Relaxed structures: P21/c SrNb2O6(101) on P3121 BaZnO2(10-10)

1 cell of SrNb2O6(101) on 2 of BaZnO2(10-10), with [010] along [1-210]; the film is strained by +5.0% and −0.4% in the plane and −1.6% along its normal. The learned potential PET-MAD placed the film on the substrate, for up to three pairs of terminations. DFT then relaxed up to 6 Å on each side of the interface, with the rest of the substrate held and the rest of the film rigid, and the same atoms of each slab alone.

The interface (24 Ba, 24 Nb, 120 O, 12 Sr and 24 Zn atoms), relaxed in r2SCAN+rVV10:
204
Lattice="5.8628 0 0 0 13.4023 0 0 0 53.76" pbc="T T F"
Ba 0.861 4.152 7.397
O 4.23 4.737 7.436
Ba 0.861 10.853 7.397
O 4.23 11.438 7.436
O 5.412 1.936 8.096
O 5.412 8.637 8.096
Zn 1.092 1.004 8.365
Zn 1.092 7.705 8.365
Zn 4.059 3.288 8.669
Zn 4.059 9.989 8.669
O 2.418 2.29 8.853
O 2.418 8.991 8.853
Ba 3.96 6.571 9.064
Ba 3.96 13.272 9.064
O 1.3 6.035 9.175
O 1.3 12.736 9.175
O 4.948 4.135 10.311
O 4.948 10.836 10.311
Zn 0.445 5.524 10.864
Zn 0.445 12.225 10.864
Ba 0.842 2.341 11.003
Ba 0.842 9.042 11.003
O 5.129 0.277 11.557
O 5.129 6.978 11.557
O 1.328 4.746 12.41
O 1.328 11.447 12.41
Ba 3.945 4.467 12.652
Ba 3.945 11.169 12.652
Zn 4.147 1.117 13.002
O 2.423 1.955 13.042
Zn 4.147 7.818 13.002
O 2.423 8.656 13.042
O 5.354 2.512 13.828
O 5.354 9.213 13.828
Zn 1.215 3.351 13.869
Zn 1.215 10.052 13.869
Ba 1.014 0 14.218
Ba 1.014 6.701 14.218
O 4.259 6.423 14.461
O 4.259 13.124 14.461
O 2.112 4.189 15.342
O 2.112 10.89 15.342
Ba 3.836 2.234 15.974
Zn 3.432 5.584 15.974
Ba 3.836 8.935 15.974
Zn 3.432 12.286 15.974
O 2.112 0.278 16.606
O 2.112 6.979 16.606
O 4.259 4.746 17.487
O 4.259 11.447 17.487
Ba 1.014 4.467 17.73
Ba 1.014 11.169 17.73
Zn 1.215 1.117 18.079
O 5.354 1.955 18.119
Zn 1.215 7.818 18.079
O 5.354 8.656 18.119
O 2.423 2.512 18.906
Zn 4.147 3.351 18.946
O 2.423 9.213 18.906
Zn 4.147 10.052 18.946
Ba 3.945 0 19.296
Ba 3.945 6.701 19.296
O 1.328 6.423 19.538
O 1.328 13.124 19.538
O 5.044 4.189 20.419
O 5.044 10.89 20.419
Ba 0.904 2.234 21.051
Zn 0.501 5.584 21.051
Ba 0.904 8.935 21.051
Zn 0.501 12.286 21.051
O 5.06 0.282 21.652
O 5.058 6.974 21.766
O 1.31 4.751 22.589
O 1.296 11.449 22.569
Ba 3.942 4.47 22.846
Ba 3.957 11.171 22.831
Zn 4.229 1.115 23.147
O 2.499 1.925 23.147
Zn 4.042 7.851 23.139
O 2.331 8.657 23.17
O 5.472 2.518 23.919
Zn 1.189 10.073 24.031
Zn 1.333 3.317 24.054
O 5.337 9.196 24.066
Ba 0.831 6.715 24.268
Ba 1.146 13.384 24.392
O 3.857 6.54 24.626
O 4.456 13.139 24.606
O 2.422 10.898 25.256
O 2.489 3.974 25.425
Zn 3.592 12.2 26.031
Ba 4.177 2.231 26.121
Zn 3.099 5.599 26.164
Ba 3.651 8.786 26.154
O 2.436 0.323 26.741
O 1.304 6.589 26.854
O 4.437 6.007 27.514
O 4.208 12.147 27.913
O 5.048 3.179 28.311
O 2.416 9.602 28.251
Nb 0.121 6.733 28.353
O 5.134 8.401 28.622
Nb 2.813 13.309 28.582
O 0.927 0.851 28.699
Sr 0.135 10.775 29.039
O 2.04 7.081 29.312
O 3.782 1.165 29.513
Sr 3.311 4.78 29.45
Nb 5.764 2.094 29.599
Nb 2.895 8.687 29.758
O 2.087 12.095 29.845
O 5.752 5.634 29.907
O 1.334 3.203 30.264
O 4.101 10.289 30.606
O 1.585 9.522 30.811
O 4.676 3.367 31.061
O 0.068 0.837 31.293
O 3.837 7.628 31.34
Nb 0.241 4.512 31.624
Nb 2.753 11.257 31.618
O 2.136 5.378 31.664
Sr 2.772 1.879 31.966
O 3.728 12.764 32.132
O 0.836 11.656 32.226
Sr 5.623 9.168 32.46
O 5.094 5.668 32.708
Nb 3.145 6.543 32.738
Nb 5.733 13.198 32.81
O 0.864 3.343 33.014
O 3.095 10.2 33.146
O 1.714 7.651 33.348
O 4.655 1.475 33.709
O 1.274 0.645 33.773
O 4.205 7.875 34.136
O 2.851 5.323 34.349
O 5.057 12.192 34.468
Nb 0.182 2.362 34.669
Nb 2.788 8.993 34.748
O 0.848 9.864 34.736
Sr 0.217 6.329 35.071
O 5.091 3.88 35.245
O 2.16 2.737 35.33
Sr 3.156 0.288 35.498
O 3.776 10.159 35.835
Nb 5.724 11.025 35.833
Nb 3.108 4.258 35.91
O 2.122 7.828 36.106
O 5.777 1.298 36.225
O 1.277 12.145 36.438
O 4.202 5.973 36.802
O 1.716 5.145 36.861
O 4.651 12.366 37.229
O 0.146 9.813 37.435
O 3.795 3.288 37.559
Nb 0.199 0.092 37.831
O 2.144 0.959 37.826
Nb 2.812 6.856 37.768
Sr 2.769 10.828 38.161
O 3.761 8.38 38.336
O 0.831 7.232 38.42
Sr 5.695 4.784 38.593
O 5.074 1.251 38.926
Nb 3.127 2.115 38.926
Nb 5.743 8.756 38.995
O 0.867 12.326 39.195
O 3.078 5.795 39.316
O 1.714 3.241 39.528
O 4.655 10.467 39.89
O 1.274 9.637 39.953
O 4.205 3.465 40.317
O 2.851 0.913 40.529
O 5.057 7.782 40.649
O 0.829 5.447 40.906
Nb 0.188 11.295 40.884
Nb 2.779 4.536 40.969
Sr 0.278 1.913 41.221
O 5.125 12.882 41.413
O 2.197 11.744 41.523
Sr 3.14 9.151 41.605
Nb 5.685 6.59 41.992
Nb 3.214 13.244 42.016
O 3.793 5.723 42.068
O 2.155 3.403 42.293
O 5.689 10.302 42.419
O 1.21 7.72 42.615
O 4.301 1.577 42.9
O 1.862 0.68 43.14
O 4.613 7.84 43.468
O 0.363 5.335 43.606
O 3.934 12.328 43.741
O 2.065 9.914 43.815
Nb 2.939 2.231 44.091
Nb 0.151 8.975 44.132
Sr 2.612 6.4 44.314
O 3.742 4.004 44.608
Sr 0.007 0.199 44.754
O 0.97 2.557 44.774
Nb 3.149 11.023 44.81
Nb 5.674 4.093 44.88
O 4.811 10.078 45.249
O 0.983 7.975 45.328
O 3.672 1.376 45.46
O 2.037 11.919 45.863
O 0.167 4.91 46.356

The strained slab of P21/c SrNb2O6(101) alone (24 Nb, 72 O and 12 Sr atoms), relaxed in r2SCAN+rVV10:
108
Lattice="5.8628 0 0 0 13.4023 0 0 0 33.6" pbc="T T F"
O 5.836 6.259 7.255
O 3.709 12.718 7.635
O 2.264 9.7 8.19
O 4.91 3.209 8.317
O 1.015 1.052 8.403
Nb 2.7 0.148 8.802
Nb 0.281 7.032 8.757
O 4.969 8.564 8.876
Sr 0.139 10.872 8.923
O 2.205 7.108 9.08
Sr 3.27 4.737 9.35
Nb 5.706 2.173 9.504
Nb 3.026 8.876 9.569
O 3.824 1.243 9.792
O 2.011 12.211 9.904
O 5.562 5.776 10.009
O 1.271 3.295 10.195
O 4.086 10.444 10.508
O 1.636 9.577 10.742
O 4.67 3.418 11.04
O 0.207 0.831 11.223
O 3.763 7.724 11.347
Nb 0.218 4.544 11.641
O 2.1 5.43 11.591
Nb 2.716 11.283 11.629
Sr 2.751 1.971 12.03
O 3.725 12.796 12.117
O 0.81 11.663 12.24
Sr 5.627 9.219 12.417
O 5.072 5.698 12.72
Nb 3.13 6.598 12.688
Nb 5.721 13.241 12.756
O 0.852 3.382 13.006
O 3.115 10.224 13.118
O 1.698 7.678 13.329
O 4.638 1.501 13.69
O 1.257 0.671 13.754
O 4.188 7.902 14.117
O 2.834 5.35 14.33
O 5.04 12.219 14.449
Nb 0.165 2.389 14.65
Nb 2.771 9.02 14.729
O 0.832 9.891 14.717
Sr 0.2 6.356 15.052
O 5.074 3.906 15.226
O 2.143 2.764 15.311
Sr 3.14 0.315 15.479
O 3.759 10.185 15.816
Nb 5.707 11.052 15.814
Nb 3.091 4.285 15.891
O 2.105 7.854 16.087
O 5.76 1.325 16.206
O 1.26 12.172 16.419
O 1.699 5.172 16.842
O 4.185 6 16.783
O 4.634 12.393 17.21
O 0.129 9.84 17.416
O 3.778 3.314 17.54
Nb 2.795 6.883 17.749
Nb 0.183 0.118 17.812
O 2.127 0.985 17.807
Sr 2.752 10.854 18.142
O 3.744 8.407 18.317
O 0.814 7.259 18.401
Sr 5.678 4.811 18.574
O 5.058 1.278 18.907
Nb 3.111 2.141 18.907
Nb 5.726 8.782 18.976
O 0.851 12.353 19.176
O 3.062 5.821 19.297
O 1.698 3.267 19.509
O 1.257 9.663 19.934
O 4.638 10.493 19.871
O 4.188 3.492 20.298
O 2.834 0.94 20.51
O 5.04 7.808 20.63
O 0.813 5.474 20.887
Nb 0.171 11.322 20.865
Nb 2.763 4.562 20.95
Sr 0.262 1.94 21.202
O 5.109 12.908 21.394
O 2.18 11.771 21.505
Sr 3.124 9.177 21.586
O 3.777 5.75 22.049
Nb 5.668 6.617 21.973
Nb 3.197 13.271 21.997
O 2.139 3.43 22.274
O 5.672 10.329 22.401
O 1.194 7.747 22.596
O 4.284 1.603 22.881
O 1.845 0.706 23.121
O 4.596 7.866 23.449
O 0.347 5.361 23.587
O 3.917 12.354 23.722
O 2.049 9.941 23.796
Nb 2.923 2.258 24.072
Nb 0.134 9.002 24.113
Sr 2.595 6.426 24.295
O 3.725 4.031 24.589
Sr 5.853 0.225 24.735
O 0.954 2.584 24.755
Nb 3.132 11.05 24.791
Nb 5.658 4.12 24.861
O 4.794 10.104 25.23
O 0.966 8.002 25.309
O 3.656 1.403 25.441
O 2.021 11.945 25.844
O 0.15 4.936 26.337

The interface (24 Ba, 24 Nb, 120 O, 12 Sr and 24 Zn atoms), relaxed in r2SCAN+rVV10:
204
Lattice="5.8628 0 0 0 13.4023 0 0 0 53.76" pbc="T T F"
Ba 0.974 6.277 7.226
Ba 0.974 12.978 7.226
O 4.53 0.009 7.71
O 4.53 6.71 7.71
O 2.1 4.282 8.21
O 2.1 10.984 8.21
Zn 3.482 5.579 8.811
Zn 3.482 12.28 8.811
Ba 3.741 2.219 8.853
Ba 3.741 8.92 8.853
O 2.033 0.324 9.429
O 2.033 7.025 9.429
O 4.239 4.763 10.392
O 4.239 11.465 10.392
Ba 1.034 4.463 10.61
Ba 1.034 11.164 10.61
Zn 1.183 1.115 10.95
Zn 1.183 7.816 10.95
O 5.344 1.979 10.974
O 5.344 8.681 10.974
O 2.438 2.486 11.747
O 2.438 9.187 11.747
Zn 4.152 3.363 11.809
Zn 4.152 10.064 11.809
Ba 3.942 0.011 12.169
Ba 3.942 6.713 12.169
O 1.313 6.441 12.419
O 1.313 13.142 12.419
O 5.044 4.189 13.292
O 5.044 10.89 13.292
Ba 0.904 2.234 13.924
Zn 0.501 5.584 13.924
Ba 0.904 8.935 13.924
Zn 0.501 12.286 13.924
O 5.044 0.278 14.556
O 5.044 6.979 14.556
O 1.328 4.746 15.437
O 1.328 11.447 15.437
Ba 3.945 4.467 15.68
Ba 3.945 11.169 15.68
Zn 4.147 1.117 16.029
Zn 4.147 7.818 16.029
O 2.423 1.955 16.07
O 2.423 8.656 16.07
O 5.354 2.512 16.856
Zn 1.215 3.351 16.897
O 5.354 9.213 16.856
Zn 1.215 10.052 16.897
Ba 1.014 0 17.246
Ba 1.014 6.701 17.246
O 4.259 6.423 17.488
O 4.259 13.124 17.488
O 2.112 4.189 18.369
O 2.112 10.89 18.369
Ba 3.836 2.234 19.002
Zn 3.432 5.584 19.002
Ba 3.836 8.935 19.002
Zn 3.432 12.286 19.002
O 2.112 0.278 19.634
O 2.112 6.979 19.634
O 4.259 4.746 20.515
O 4.259 11.447 20.515
Ba 1.014 4.467 20.757
Ba 1.014 11.169 20.757
Zn 1.215 1.117 21.106
O 5.354 1.955 21.147
Zn 1.215 7.818 21.106
O 5.354 8.656 21.147
O 2.432 2.508 21.894
O 2.438 9.226 21.88
Zn 4.139 3.361 21.979
Zn 4.161 10.052 21.995
Ba 3.948 6.694 22.298
Ba 3.943 13.383 22.286
O 1.327 6.464 22.563
O 1.308 13.14 22.627
O 5.053 4.268 23.384
O 5.101 10.863 23.451
Ba 0.866 2.243 24.036
Ba 0.92 8.887 24.005
Zn 0.524 5.595 24.067
Zn 0.535 12.261 24.157
O 4.9 0.159 24.679
O 5.035 6.947 24.743
O 1.562 4.648 25.344
O 2.707 9.019 25.813
O 1.21 11.513 25.793
Ba 3.94 4.836 25.891
Ba 3.983 11.358 25.902
O 5.203 2.838 26.115
Zn 4.195 7.975 26.078
Zn 4.625 1.122 26.225
Zn 0.893 3.641 26.823
Zn 1.421 9.964 26.891
O 2.077 2.084 26.971
O 5.554 9.067 27.054
O 4.023 0.559 27.918
O 4.241 6.975 28.067
O 0.447 4.523 28.47
O 3.583 11.219 28.53
Nb 2.719 1.703 28.673
Nb 5.509 8.152 28.787
O 1.613 9.144 28.767
O 3.688 3.262 29.096
O 0.716 1.926 29.36
Sr 2.537 5.745 29.447
Sr 5.281 12.892 29.675
Nb 2.752 10.265 29.822
Nb 5.657 3.49 29.903
O 4.625 9.243 29.947
O 0.529 6.996 30.041
O 2.796 0.469 30.23
O 1.35 11.408 30.459
O 4.482 5.129 30.826
O 1.077 4.328 31.029
O 3.855 11.53 31.269
O 4.816 2.442 31.529
O 2.478 8.996 31.476
Nb 5.805 6.072 31.833
Nb 2.475 12.73 31.833
O 0.55 0.152 31.876
Sr 5.806 10.072 32.208
O 1.902 6.435 32.383
O 4.809 7.576 32.356
Sr 2.943 3.946 32.659
O 3.48 0.47 32.942
Nb 5.424 1.327 32.948
Nb 2.825 7.993 33.013
O 1.835 11.533 33.234
O 5.469 5.019 33.366
O 0.983 2.441 33.556
O 3.905 9.667 33.917
O 1.423 8.838 33.981
O 4.355 2.666 34.344
O 5.709 0.114 34.557
O 3.503 6.982 34.676
O 1.848 4.655 34.945
Nb 2.515 10.554 34.878
Nb 5.772 3.784 34.956
Sr 2.48 1.119 35.279
O 0.537 10.93 35.539
O 3.469 12.072 35.453
Sr 5.403 8.481 35.707
O 4.784 4.949 36.043
Nb 2.836 5.815 36.041
Nb 5.452 12.451 36.119
O 0.575 2.618 36.314
O 2.783 9.491 36.433
O 1.419 6.935 36.646
O 4.357 0.764 37.011
O 0.981 13.338 37.07
O 3.908 7.156 37.438
O 2.551 4.604 37.644
O 4.764 11.48 37.767
Nb 5.748 1.646 37.976
Nb 2.497 8.284 38.04
O 0.553 9.152 38.034
Sr 5.79 5.618 38.369
O 4.799 3.171 38.545
O 1.866 2.022 38.628
Sr 2.865 12.977 38.801
O 3.485 9.444 39.134
Nb 5.432 10.307 39.134
Nb 2.817 3.546 39.203
O 1.829 7.117 39.403
O 5.481 0.585 39.525
O 0.983 11.433 39.736
O 3.905 5.257 40.098
O 1.423 4.427 40.162
O 4.355 11.658 40.525
O 5.709 9.106 40.738
O 3.503 2.572 40.857
O 1.867 0.237 41.114
Nb 2.509 6.085 41.092
Nb 5.78 12.729 41.178
Sr 2.418 10.106 41.429
O 3.434 7.672 41.622
O 0.5 6.534 41.732
Sr 5.419 3.941 41.813
Nb 2.875 1.381 42.2
Nb 5.346 8.035 42.224
O 4.766 0.514 42.276
O 0.541 11.596 42.502
O 2.87 5.092 42.628
O 1.486 2.511 42.824
O 4.259 9.769 43.108
O 0.835 8.872 43.348
O 3.947 2.63 43.677
O 2.333 0.125 43.815
O 4.625 7.118 43.95
O 0.631 4.705 44.024
Nb 2.546 3.765 44.34
Nb 5.62 10.424 44.299
Sr 0.085 1.19 44.523
O 4.817 12.197 44.816
Nb 5.411 5.814 45.019
Sr 2.69 8.391 44.962
O 1.726 10.75 44.982
Nb 2.885 12.286 45.088
O 1.714 2.765 45.537
O 3.748 4.868 45.457
O 4.887 9.568 45.669
O 0.659 6.709 46.072
O 2.53 13.102 46.564

The interface (24 Ba, 24 Nb, 120 O, 12 Sr and 24 Zn atoms), relaxed in r2SCAN+rVV10:
204
Lattice="5.8628 0 0 0 13.4023 0 0 0 53.76" pbc="T T F"
O 5.218 1.656 7.238
O 5.218 8.357 7.238
Zn 1.134 1.402 7.514
Zn 1.134 8.104 7.514
O 2.515 2.436 8.216
Zn 4.291 2.989 8.17
O 2.515 9.137 8.216
Zn 4.291 9.69 8.17
Ba 3.896 6.457 8.336
Ba 3.896 13.158 8.336
O 1.398 6.549 8.729
O 1.398 13.25 8.729
O 4.978 4.204 9.428
O 4.978 10.905 9.428
Zn 0.502 5.571 10.067
Zn 0.502 12.272 10.067
Ba 0.913 2.254 10.275
Ba 0.913 8.955 10.275
O 4.96 0.233 10.758
O 4.96 6.934 10.758
O 1.249 4.733 11.654
O 1.249 11.434 11.654
Ba 3.94 4.493 11.88
Ba 3.94 11.194 11.88
Zn 4.146 1.11 12.253
O 2.423 1.955 12.316
Zn 4.146 7.811 12.253
O 2.423 8.656 12.316
O 5.354 2.512 13.102
Zn 1.215 3.351 13.143
O 5.354 9.213 13.102
Zn 1.215 10.052 13.143
Ba 1.014 0 13.492
Ba 1.014 6.701 13.492
O 4.259 6.423 13.735
O 4.259 13.124 13.735
O 2.112 4.189 14.616
O 2.112 10.89 14.616
Ba 3.836 2.234 15.248
Zn 3.432 5.584 15.248
Ba 3.836 8.935 15.248
Zn 3.432 12.286 15.248
O 2.112 0.278 15.88
O 2.112 6.979 15.88
O 4.259 4.746 16.761
O 4.259 11.447 16.761
Ba 1.014 4.467 17.003
Ba 1.014 11.169 17.003
Zn 1.215 1.117 17.353
O 5.354 1.955 17.393
Zn 1.215 7.818 17.353
O 5.354 8.656 17.393
O 2.423 2.512 18.18
Zn 4.147 3.351 18.22
O 2.423 9.213 18.18
Zn 4.147 10.052 18.22
Ba 3.945 0 18.57
Ba 3.945 6.701 18.57
O 1.328 6.423 18.812
O 1.328 13.124 18.812
O 5.044 4.189 19.693
O 5.044 10.89 19.693
Ba 0.904 2.234 20.325
Zn 0.501 5.584 20.325
Ba 0.904 8.935 20.325
Zn 0.501 12.286 20.325
O 5.044 0.278 20.957
O 5.044 6.979 20.957
O 1.347 4.621 21.774
O 1.353 11.412 21.767
Ba 4.03 4.358 22.109
Ba 3.947 11.163 22.128
O 2.535 1.879 22.374
Zn 4.241 1.059 22.547
Zn 4.223 7.798 22.505
O 2.503 8.726 22.538
Zn 1.145 10.08 23.239
Zn 1.367 3.272 23.308
O 5.314 9.243 23.331
O 5.495 2.414 23.357
Ba 1.15 6.671 23.43
Ba 1.113 0.062 23.52
O 4.539 6.293 23.79
O 4.353 13.077 24.193
O 2.516 4.002 24.638
O 1.917 11.102 24.64
Zn 3.686 5.554 25.315
Ba 3.42 8.994 25.419
Ba 4.139 2.118 25.638
O 2.307 6.888 25.626
Zn 3.054 12.417 25.58
O 2.002 0.501 26.205
Ba 0.114 11.819 26.554
Ba 1.158 4.965 26.729
O 4.383 4.602 26.9
O 3.431 11.11 27.03
O 1.2 9.738 27.697
O 0.038 2.766 27.988
O 4.899 0.01 28.318
O 1.118 6.878 28.553
Nb 2.434 10.696 28.68
Sr 1.858 1.223 28.779
Nb 4.645 3.872 28.783
O 2.661 4.536 28.858
O 1.375 12.178 29.029
O 4.383 10.849 29.407
Sr 5.586 8.631 29.594
O 5.672 4.983 29.812
Nb 1.915 5.954 29.897
Nb 5.088 12.573 29.93
O 4.024 2.523 30.011
O 2.121 9.52 30.208
O 3.413 7.004 30.4
O 0.322 0.776 30.756
O 3.668 13.331 30.858
O 0.925 7.231 31.282
O 2.106 4.675 31.5
O 0.081 11.503 31.554
Nb 4.782 1.722 31.739
Nb 2.384 8.393 31.845
O 4.295 9.184 31.85
Sr 4.864 5.73 32.179
O 5.768 3.189 32.313
O 2.887 2.08 32.436
Sr 1.864 13.053 32.585
O 1.35 9.507 32.924
Nb 5.24 10.405 32.932
Nb 1.941 3.616 33.012
O 2.982 7.17 33.207
O 5.103 0.614 33.274
O 3.79 11.493 33.527
O 0.867 5.316 33.888
O 3.349 4.487 33.952
O 0.418 11.717 34.315
O 4.926 9.165 34.528
O 1.27 2.631 34.647
Nb 2.257 6.204 34.849
O 2.924 0.304 34.915
Nb 4.863 12.835 34.927
Sr 2.292 10.171 35.25
O 1.304 7.722 35.424
O 4.236 6.579 35.509
Sr 5.232 4.13 35.677
O 5.851 0.598 36.014
Nb 1.937 1.464 36.012
Nb 5.183 8.1 36.09
O 4.197 11.669 36.285
O 1.99 5.14 36.404
O 3.353 2.584 36.617
O 3.791 8.987 37.04
O 0.415 9.815 36.981
O 0.864 2.805 37.408
O 2.222 0.253 37.614
O 0.008 7.13 37.737
Nb 4.887 10.698 37.947
Nb 2.275 3.933 38.01
O 4.219 4.801 38.005
Sr 4.845 1.267 38.34
O 5.836 12.222 38.515
O 2.907 11.074 38.599
Sr 1.908 8.626 38.772
O 1.287 5.093 39.105
Nb 5.203 5.957 39.105
Nb 1.956 12.597 39.174
O 2.943 2.766 39.374
O 5.154 9.636 39.495
O 3.79 7.082 39.707
O 3.349 0.076 40.133
O 0.867 0.906 40.069
O 0.418 7.307 40.496
O 4.926 4.755 40.708
O 1.27 11.623 40.828
Nb 2.263 1.734 41.063
Nb 4.855 8.377 41.148
O 2.905 9.289 41.085
Sr 2.354 5.755 41.4
O 1.338 3.321 41.592
O 4.273 2.183 41.703
Sr 5.216 12.992 41.784
Nb 5.29 3.684 42.194
O 0.006 9.565 42.247
Nb 1.897 10.432 42.171
O 4.231 7.245 42.472
O 1.902 0.741 42.598
O 3.286 11.562 42.794
O 0.513 5.419 43.078
O 3.938 4.521 43.319
O 0.826 11.681 43.647
O 2.439 9.177 43.785
O 0.147 2.767 43.92
O 4.141 0.353 43.994
Nb 5.015 6.073 44.27
Nb 2.227 12.817 44.311
Sr 4.688 10.242 44.493
O 5.817 7.846 44.787
Sr 2.082 4.041 44.933
Nb 5.224 1.463 44.989
O 3.046 6.399 44.953
Nb 1.887 7.935 45.059
O 1.024 0.517 45.428
O 3.058 11.817 45.507
O 5.748 5.218 45.639
O 4.113 2.358 46.042
O 2.242 8.752 46.535
